Relaxed structures: MoPt4

In MoPt4, a fraction x of the Mo atoms was replaced by W. Every composition used one cell of 10 atoms with 2 of these sites, and the atoms and the lattice relaxed.

MoPt4 (I4/m), relaxed in optB86b-vdW (VASP):
{"group": "I4/m", "cell": {"a": 6.245, "c": 3.913}, "sites": [["Mo", "2a", 0, 0, 0], ["Pt", "8h", 0.1025, 0.295, 0.5]]}

MoPt4 (I4/m), relaxed in OFR2 (VASP):
{"group": "I4/m", "cell": {"a": 6.213, "c": 3.893}, "sites": [["Mo", "2a", 0, 0, 0], ["Pt", "8h", 0.1025, 0.2951, 0.5]]}

MoPt4 (I4/m), relaxed in LAK (VASP):
{"group": "I4/m", "cell": {"a": 6.324, "c": 3.957}, "sites": [["Mo", "2a", 0, 0, 0], ["Pt", "8h", 0.103, 0.2933, 0.5]]}

MoPt4 (I4/m), relaxed in HSE03 (our DFT code):
{"group": "I4/m", "cell": {"a": 6.215, "c": 3.892}, "sites": [["Mo", "2a", 0, 0, 0], ["Pt", "8h", 0.1024, 0.2943, 0.5]]}

MoWPt8 (P4/m), relaxed in PBEsol (our DFT code):
{"group": "P4/m", "cell": {"a": 6.207, "c": 3.886}, "sites": [["Mo", "1d", 0.5, 0.5, 0.5], ["Pt", "4j", 0.205, 0.3963, 0], ["Pt", "4k", 0.1017, 0.705, 0.5], ["W", "1a", 0, 0, 0]]}

MoWPt8 (P4/m), relaxed in optB86b-vdW (VASP):
{"group": "P4/m", "cell": {"a": 6.249, "c": 3.912}, "sites": [["Mo", "1d", 0.5, 0.5, 0.5], ["Pt", "4j", 0.2052, 0.3962, 0], ["Pt", "4k", 0.1017, 0.7053, 0.5], ["W", "1a", 0, 0, 0]]}

MoWPt8 (P4/m), relaxed in OFR2 (VASP):
{"group": "P4/m", "cell": {"a": 6.219, "c": 3.892}, "sites": [["Mo", "1d", 0.5, 0.5, 0.5], ["Pt", "4j", 0.2053, 0.3962, 0], ["Pt", "4k", 0.1016, 0.7052, 0.5], ["W", "1a", 0, 0, 0]]}

MoWPt8 (P4/m), relaxed in LAK (VASP):
{"group": "P4/m", "cell": {"a": 6.33, "c": 3.948}, "sites": [["Mo", "1d", 0.5, 0.5, 0.5], ["Pt", "4j", 0.2072, 0.395, 0], ["Pt", "4k", 0.101, 0.7074, 0.5], ["W", "1a", 0, 0, 0]]}

MoWPt8 (P4/m), relaxed in HSE06 (our DFT code):
{"group": "P4/m", "cell": {"a": 6.222, "c": 3.883}, "sites": [["Mo", "1d", 0.5, 0.5, 0.5], ["Pt", "4j", 0.2061, 0.3965, 0], ["Pt", "4k", 0.1014, 0.7059, 0.5], ["W", "1a", 0, 0, 0]]}

MoWPt8 (P4/m), relaxed in HSE03 (our DFT code):
{"group": "P4/m", "cell": {"a": 6.224, "c": 3.888}, "sites": [["Mo", "1d", 0.5, 0.5, 0.5], ["Pt", "4j", 0.206, 0.3964, 0], ["Pt", "4k", 0.1014, 0.7058, 0.5], ["W", "1a", 0, 0, 0]]}

WPt4 (I4/m), relaxed in optB86b-vdW (VASP):
{"group": "I4/m", "cell": {"a": 6.254, "c": 3.909}, "sites": [["Pt", "8h", 0.1028, 0.2944, 0.5], ["W", "2a", 0, 0, 0]]}

WPt4 (I4/m), relaxed in LAK (VASP):
{"group": "I4/m", "cell": {"a": 6.339, "c": 3.935}, "sites": [["Pt", "8h", 0.1028, 0.292, 0.5], ["W", "2a", 0, 0, 0]]}

WPt4 (I4/m), relaxed in HSE03 (our DFT code):
{"group": "I4/m", "cell": {"a": 6.235, "c": 3.883}, "sites": [["Pt", "8h", 0.1024, 0.2937, 0.5], ["W", "2a", 0, 0, 0]]}
